Relaxed structures: Pnma NiGe(101) on I4/mmm Ca4P2O(001)

3 cells of NiGe(101) on 4 of Ca4P2O(001), with [1-1-1] along [010]; the film is strained by +4.8% and −4.9% in the plane and +0.6% along its normal. The learned potential PET-MAD placed the film on the substrate, for up to three pairs of terminations. DFT then relaxed up to 6 Å on each side of the interface, with the rest of the substrate held and the rest of the film rigid, and the same atoms of each slab alone.

The interface (48 Ca, 36 Ge, 36 Ni, 12 O and 24 P atoms), relaxed in r2SCAN+rVV10:
156
Lattice="-8.9659 0 0 -4.4829 -8.9659 0 0 0 46.08" pbc="T T F"
Ca -8.963 -8.961 6.865
Ca -4.481 -8.961 6.865
Ca -8.963 -4.478 6.865
Ca -4.481 -4.478 6.865
P -11.213 -6.727 7.313
P -6.73 -6.727 7.313
P -6.73 -2.244 7.313
P -2.247 -2.244 7.313
O -8.967 -4.484 9.334
O -4.484 -4.484 9.334
O -4.484 -0.002 9.334
O -0.001 -0.002 9.334
Ca -8.969 -6.725 9.378
Ca -4.486 -6.725 9.378
Ca -6.727 -4.484 9.375
Ca -2.244 -4.484 9.375
Ca -8.969 -2.242 9.378
Ca -4.486 -2.242 9.378
Ca -6.727 -0.001 9.375
Ca -2.244 -0.001 9.375
P -11.207 -6.724 11.434
P -6.724 -6.724 11.434
P -6.724 -2.241 11.434
P -2.241 -2.241 11.434
Ca -8.966 -4.483 11.994
Ca -4.483 -4.483 11.994
Ca -4.483 0 11.994
Ca 0 0 11.994
Ca -11.207 -6.724 14.297
Ca -6.724 -6.724 14.297
Ca -6.724 -2.241 14.297
Ca -2.241 -2.241 14.297
P -8.966 -4.483 14.857
P -4.483 -4.483 14.857
P -4.483 0 14.857
P 0 0 14.857
O -11.207 -6.724 16.898
Ca -8.966 -6.724 16.898
O -6.724 -6.724 16.898
Ca -4.483 -6.724 16.898
Ca -6.724 -4.483 16.898
Ca -2.241 -4.483 16.898
Ca -8.966 -2.241 16.898
O -6.724 -2.241 16.898
Ca -4.483 -2.241 16.898
O -2.241 -2.241 16.898
Ca -6.724 0 16.898
Ca -2.241 0 16.898
P -8.966 -4.483 18.939
P -4.483 -4.483 18.939
P -4.483 0 18.939
P 0 0 18.939
Ca -11.207 -6.724 19.498
Ca -6.724 -6.724 19.498
Ca -6.724 -2.241 19.498
Ca -2.241 -2.241 19.498
Ca -8.966 -4.483 21.801
Ca -4.483 -4.483 21.801
Ca -4.483 0 21.801
Ca 0 0 21.801
P -11.207 -6.724 22.361
P -6.724 -6.724 22.361
P -6.724 -2.241 22.361
P -2.241 -2.241 22.361
O -0.011 -0.008 24.24
O -8.961 -8.958 24.271
Ca -8.973 -6.709 24.331
O -8.969 -4.472 24.336
Ca -2.248 -4.473 24.335
Ca -8.952 -2.233 24.31
Ca -2.236 -0.019 24.276
Ca -11.22 -8.954 24.411
Ca -4.456 -6.754 24.396
O -4.486 -4.497 24.365
Ca -4.535 -2.242 24.406
Ca -6.726 -4.494 24.485
P -11.073 -6.773 26.434
P -2.379 -2.184 26.447
P -6.582 -6.833 26.503
P -6.893 -2.157 26.472
Ca -8.796 -8.82 26.72
Ca -4.306 -4.623 26.899
Ca -9.152 -4.332 26.881
Ca -0.186 -0.21 26.929
Ni -10.336 -7.37 28.83
Ni -5.907 -7.343 28.841
Ni -2.851 -1.67 28.779
Ni -7.337 -1.599 28.852
Ge -8.063 -6.646 28.959
Ge -6.579 -3.85 29.086
Ge -5.073 -0.786 29.184
Ni -8.867 -4.566 29.421
Ni -4.388 -4.454 29.419
Ge -12.568 -8.286 29.46
Ge -11.168 -5.253 29.527
Ge -9.582 -2.363 29.516
Ge -1.835 -0.156 30.348
Ge -4.972 -6.221 30.65
Ge -3.219 -3.034 30.666
Ge -9.504 -7.785 31.108
Ge -6.403 -1.832 31.132
Ni -7.193 -7.118 31.317
Ni -11.677 -7.018 31.305
Ni -8.577 -0.967 31.274
Ge -7.814 -4.836 31.431
Ni -4.005 -0.919 31.357
Ni -10.073 -3.953 31.475
Ni -5.605 -3.986 31.504
Ni -1.765 -0.097 32.82
Ni -9.227 -6.119 32.871
Ni -7.649 -3.029 32.913
Ni -6.219 -0.103 32.857
Ge -12.901 -8.275 33.001
Ni -4.74 -6.086 32.953
Ge -11.403 -5.261 32.992
Ni -3.17 -3.002 32.966
Ge -9.826 -2.216 33.015
Ge -6.98 -6.953 33.648
Ge -5.424 -3.945 33.729
Ge -3.999 -0.924 33.67
Ge -9.685 -7.705 34.553
Ge -8.191 -4.716 34.553
Ge -6.697 -1.728 34.553
Ge -3.769 -6.369 35.225
Ge -2.275 -3.381 35.225
Ge -0.78 -0.392 35.225
Ni -11.909 -8.567 35.28
Ni -7.457 -8.564 35.338
Ni -10.415 -5.579 35.28
Ni -5.962 -5.575 35.338
Ni -8.921 -2.59 35.28
Ni -4.468 -2.587 35.338
Ni -9.47 -7.637 36.84
Ni -7.976 -4.649 36.84
Ni -6.482 -1.66 36.84
Ni -4.966 -7.66 36.859
Ni -3.472 -4.672 36.859
Ni -1.978 -1.683 36.859
Ge -7.197 -6.849 37.008
Ge -5.702 -3.86 37.008
Ge -4.208 -0.871 37.008
Ge -11.722 -8.489 37.593
Ge -10.228 -5.5 37.593
Ge -8.734 -2.512 37.593
Ge -3.96 -6.358 38.746
Ge -2.465 -3.369 38.746
Ge -0.971 -0.381 38.746
Ni -10.708 -7.14 39.117
Ni -6.246 -7.143 39.093
Ni -9.213 -4.151 39.117
Ni -4.751 -4.154 39.093
Ni -7.719 -1.163 39.117
Ni -3.257 -1.165 39.093
Ge -8.515 -7.896 39.259
Ge -7.021 -4.908 39.259
Ge -5.527 -1.919 39.259

The strained slab of Pnma NiGe(101) alone (36 Ge and 36 Ni atoms), relaxed in r2SCAN+rVV10:
72
Lattice="-8.9659 0 0 -4.4829 -8.9659 0 0 0 24" pbc="T T F"
Ge -8.008 -6.763 6.865
Ge -6.593 -3.763 6.885
Ge -5.045 -0.746 6.89
Ni -5.827 -7.486 7.009
Ni -10.283 -7.443 7.019
Ni -8.873 -4.566 7.028
Ni -4.395 -4.486 7.015
Ni -7.322 -1.497 7.021
Ni -2.857 -1.506 7.014
Ge -12.572 -8.26 7.405
Ge -11.152 -5.282 7.392
Ge -9.596 -2.317 7.406
Ge -4.81 -6.14 8.524
Ge -3.332 -3.15 8.518
Ge -1.818 -0.163 8.517
Ge -9.367 -7.796 9.107
Ge -7.892 -4.814 9.104
Ge -6.383 -1.823 9.099
Ni -11.575 -6.971 9.281
Ni -7.095 -7.004 9.302
Ni -10.104 -3.995 9.276
Ni -5.628 -4.022 9.3
Ni -8.59 -0.999 9.274
Ni -4.112 -1.025 9.299
Ni -9.165 -6.08 10.796
Ni -7.669 -3.091 10.794
Ni -3.212 -3.068 10.849
Ni -6.172 -0.101 10.792
Ni -1.713 -0.08 10.848
Ge -12.84 -8.249 10.913
Ni -4.707 -6.058 10.852
Ge -11.352 -5.26 10.922
Ge -9.854 -2.273 10.908
Ge -6.947 -6.93 11.59
Ge -5.453 -3.94 11.588
Ge -3.956 -0.951 11.588
Ge -9.655 -7.715 12.457
Ge -8.161 -4.726 12.457
Ge -6.667 -1.738 12.457
Ge -3.739 -6.379 13.129
Ge -2.245 -3.391 13.129
Ge -0.75 -0.402 13.129
Ni -11.88 -8.577 13.185
Ni -7.427 -8.574 13.243
Ni -10.385 -5.589 13.185
Ni -5.933 -5.585 13.243
Ni -8.891 -2.6 13.185
Ni -4.438 -2.597 13.243
Ni -9.441 -7.647 14.745
Ni -7.946 -4.659 14.745
Ni -6.452 -1.67 14.745
Ni -4.936 -7.67 14.763
Ni -3.442 -4.682 14.763
Ni -1.948 -1.693 14.763
Ge -7.167 -6.859 14.912
Ge -5.673 -3.87 14.912
Ge -4.178 -0.881 14.912
Ge -11.693 -8.499 15.497
Ge -10.198 -5.511 15.497
Ge -8.704 -2.522 15.497
Ge -3.93 -6.368 16.65
Ge -2.436 -3.379 16.65
Ge -0.941 -0.391 16.65
Ni -6.216 -7.153 16.998
Ni -10.678 -7.15 17.021
Ni -9.184 -4.161 17.021
Ni -4.721 -4.164 16.998
Ni -7.689 -1.173 17.021
Ni -3.227 -1.175 16.998
Ge -8.485 -7.906 17.164
Ge -6.991 -4.918 17.164
Ge -5.497 -1.929 17.164

The interface (48 Ca, 36 Ge, 36 Ni, 12 O and 24 P atoms), relaxed in r2SCAN+rVV10:
156
Lattice="-8.9659 0 0 -4.4829 -8.9659 0 0 0 46.08" pbc="T T F"
Ca -8.963 -8.961 6.648
Ca -4.481 -8.961 6.648
Ca -8.963 -4.478 6.648
Ca -4.481 -4.478 6.648
P -11.213 -6.727 7.097
P -6.73 -6.727 7.097
P -6.73 -2.244 7.097
P -2.247 -2.244 7.097
O -8.967 -4.484 9.118
O -4.484 -4.484 9.118
O -4.484 -0.002 9.118
O -0.001 -0.002 9.118
Ca -8.969 -6.725 9.161
Ca -4.486 -6.725 9.161
Ca -6.727 -4.484 9.159
Ca -2.244 -4.484 9.159
Ca -8.969 -2.242 9.161
Ca -4.486 -2.242 9.161
Ca -6.727 -0.001 9.159
Ca -2.244 -0.001 9.159
P -11.207 -6.724 11.218
P -6.724 -6.724 11.218
P -6.724 -2.241 11.218
P -2.241 -2.241 11.218
Ca -8.966 -4.483 11.777
Ca -4.483 -4.483 11.777
Ca -4.483 0 11.777
Ca 0 0 11.777
Ca -11.207 -6.724 14.081
Ca -6.724 -6.724 14.081
Ca -6.724 -2.241 14.081
Ca -2.241 -2.241 14.081
P -8.966 -4.483 14.64
P -4.483 -4.483 14.64
P -4.483 0 14.64
P 0 0 14.64
O -11.207 -6.724 16.681
Ca -8.966 -6.724 16.681
O -6.724 -6.724 16.681
Ca -4.483 -6.724 16.681
Ca -6.724 -4.483 16.681
Ca -2.241 -4.483 16.681
Ca -8.966 -2.241 16.681
O -6.724 -2.241 16.681
Ca -4.483 -2.241 16.681
O -2.241 -2.241 16.681
Ca -6.724 0 16.681
Ca -2.241 0 16.681
P -8.966 -4.483 18.722
P -4.483 -4.483 18.722
P -4.483 0 18.722
P 0 0 18.722
Ca -11.207 -6.724 19.282
Ca -6.724 -6.724 19.282
Ca -6.724 -2.241 19.282
Ca -2.241 -2.241 19.282
Ca -8.966 -4.483 21.585
Ca -4.483 -4.483 21.585
Ca -4.483 0 21.585
Ca 0 0 21.585
P -11.207 -6.724 22.144
P -6.724 -6.724 22.144
P -6.724 -2.241 22.144
P -2.241 -2.241 22.144
O -8.984 -4.495 24.025
O -8.951 -8.956 24.056
Ca -11.199 -8.948 24.14
Ca -8.963 -6.727 24.116
Ca -11.214 -4.513 24.135
O -4.512 -4.485 24.108
Ca -4.496 -2.225 24.065
O -8.955 -0.007 24.106
Ca -2.225 -0.006 24.15
Ca -4.506 -6.731 24.175
Ca -6.765 -4.487 24.158
Ca -8.956 -2.259 24.233
P -2.3 -2.329 26.057
P -6.79 -6.753 26.163
P -6.641 -2.12 26.166
P -11.24 -6.779 26.302
Ca -4.598 -4.297 26.591
Ca -8.885 -8.927 26.715
Ca -13.262 -8.871 26.825
Ca -9.158 -4.877 26.982
Ni -6.893 -6.721 28.478
Ge -2.415 -2.684 28.451
Ni -11.347 -6.937 28.726
Ge -6.178 -1.656 28.733
Ge -4.641 -5.987 28.933
Ge -7.022 -4.324 29.046
Ge -1.746 -0.064 29.071
Ge -9.023 -7.423 29.327
Ni -4.683 -3.522 29.34
Ni -3.907 -1.065 29.34
Ni -9.199 -3.341 29.389
Ni -8.198 -0.76 29.522
Ge -10.476 -5.095 30.186
Ni -8.192 -5.666 30.718
Ni -10.071 -8.931 30.792
Ge -12.139 -7.868 30.863
Ni -3.675 -5.541 30.946
Ni -6.954 -2.745 30.852
Ni -2.52 -2.966 30.969
Ni -5.391 -8.738 31.182
Ge -9.217 -2.005 31.21
Ge -6.025 -6.518 31.297
Ge -3.164 -0.668 31.52
Ge -4.75 -3.594 31.659
Ge -8.886 -7.371 32.339
Ge -7.374 -4.444 32.514
Ge -5.963 -1.424 32.561
Ge -11.889 -6.026 33.106
Ni -11.028 -8.186 33.25
Ni -6.708 -8.189 33.231
Ge -10.465 -3.16 33.153
Ge -8.875 -0.071 33.229
Ni -9.588 -5.338 33.307
Ni -5.175 -5.295 33.296
Ni -8.13 -2.327 33.314
Ni -3.667 -2.24 33.294
Ni -8.682 -7.317 34.843
Ni -4.181 -7.348 34.8
Ni -2.687 -4.359 34.8
Ni -7.188 -4.329 34.843
Ni -1.193 -1.371 34.8
Ni -5.694 -1.34 34.843
Ge -6.373 -6.528 34.944
Ge -4.879 -3.539 34.944
Ge -3.385 -0.551 34.944
Ge -10.903 -8.184 35.585
Ge -9.409 -5.195 35.585
Ge -7.914 -2.207 35.585
Ge -3.177 -5.999 36.489
Ge -1.683 -3.01 36.489
Ge -0.188 -0.021 36.489
Ge -7.738 -7.653 37.124
Ge -6.243 -4.664 37.124
Ge -4.749 -1.675 37.124
Ni -5.403 -6.857 37.153
Ni -3.909 -3.869 37.153
Ni -2.415 -0.88 37.153
Ni -9.931 -6.809 37.273
Ni -8.437 -3.821 37.273
Ni -6.943 -0.832 37.273
Ni -9.044 -8.901 38.628
Ni -7.55 -5.912 38.628
Ni -6.056 -2.924 38.628
Ni -4.617 -8.861 38.779
Ni -3.122 -5.872 38.779
Ni -1.628 -2.884 38.779
Ge -11.243 -8.079 38.947
Ge -9.749 -5.09 38.947
Ge -8.255 -2.102 38.947
Ge -5.403 -6.617 39.486
Ge -3.908 -3.628 39.486
Ge -2.414 -0.64 39.486

The strained slab of Pnma NiGe(101) alone (36 Ge and 36 Ni atoms), relaxed in r2SCAN+rVV10:
72
Lattice="-8.9659 0 0 -4.4829 -8.9659 0 0 0 24" pbc="T T F"
Ge -5.264 -8.965 6.549
Ge -3.969 -6.178 6.566
Ge -2.873 -3.043 6.671
Ge -8.603 -7.493 7.022
Ge -7.362 -4.618 7.05
Ge -5.326 -1.671 7.055
Ni -5.054 -4.122 7.189
Ni -6.27 -6.756 7.281
Ni -3.025 -0.588 7.286
Ni -10.77 -6.694 7.431
Ni -9.501 -3.784 7.408
Ni -7.59 -0.727 7.373
Ni -9.839 -8.826 8.733
Ni -6.81 -2.812 8.727
Ni -8.488 -5.836 8.816
Ge -8.994 -1.971 8.826
Ni -5.406 -8.725 8.889
Ge -12.028 -8.017 8.933
Ni -4.016 -5.89 8.917
Ni -2.317 -2.69 8.938
Ge -10.688 -4.98 8.977
Ge -4.595 -3.67 9.418
Ge -6.255 -6.629 9.572
Ge -3.172 -0.631 9.564
Ge -7.41 -4.407 10.431
Ge -5.85 -1.47 10.438
Ge -8.921 -7.46 10.477
Ge -11.945 -6.12 11.11
Ge -10.382 -3.091 11.116
Ge -8.956 -0.122 11.093
Ni -11.133 -8.343 11.232
Ni -9.645 -5.319 11.223
Ni -5.173 -5.257 11.214
Ni -8.075 -2.291 11.221
Ni -3.671 -2.343 11.211
Ni -6.667 -8.274 11.261
Ni -4.175 -7.376 12.752
Ni -8.676 -7.345 12.795
Ni -7.181 -4.357 12.795
Ni -2.681 -4.387 12.752
Ni -5.687 -1.368 12.795
Ni -1.186 -1.399 12.752
Ge -6.367 -6.556 12.897
Ge -4.872 -3.567 12.897
Ge -3.378 -0.578 12.897
Ge -10.896 -8.212 13.538
Ge -9.402 -5.223 13.538
Ge -7.908 -2.235 13.538
Ge -3.17 -6.027 14.441
Ge -1.676 -3.038 14.441
Ge -0.182 -0.049 14.441
Ge -7.731 -7.681 15.077
Ni -5.397 -6.885 15.105
Ge -6.237 -4.692 15.077
Ni -3.902 -3.896 15.105
Ge -4.743 -1.703 15.077
Ni -2.408 -0.908 15.105
Ni -9.925 -6.837 15.226
Ni -8.431 -3.848 15.226
Ni -6.936 -0.86 15.226
Ni -9.037 -8.928 16.58
Ni -7.543 -5.94 16.58
Ni -6.049 -2.951 16.58
Ni -4.61 -8.889 16.732
Ni -3.116 -5.9 16.732
Ni -1.621 -2.912 16.732
Ge -11.237 -8.107 16.9
Ge -9.742 -5.118 16.9
Ge -8.248 -2.129 16.9
Ge -5.396 -6.645 17.438
Ge -3.902 -3.656 17.438
Ge -2.407 -0.667 17.438
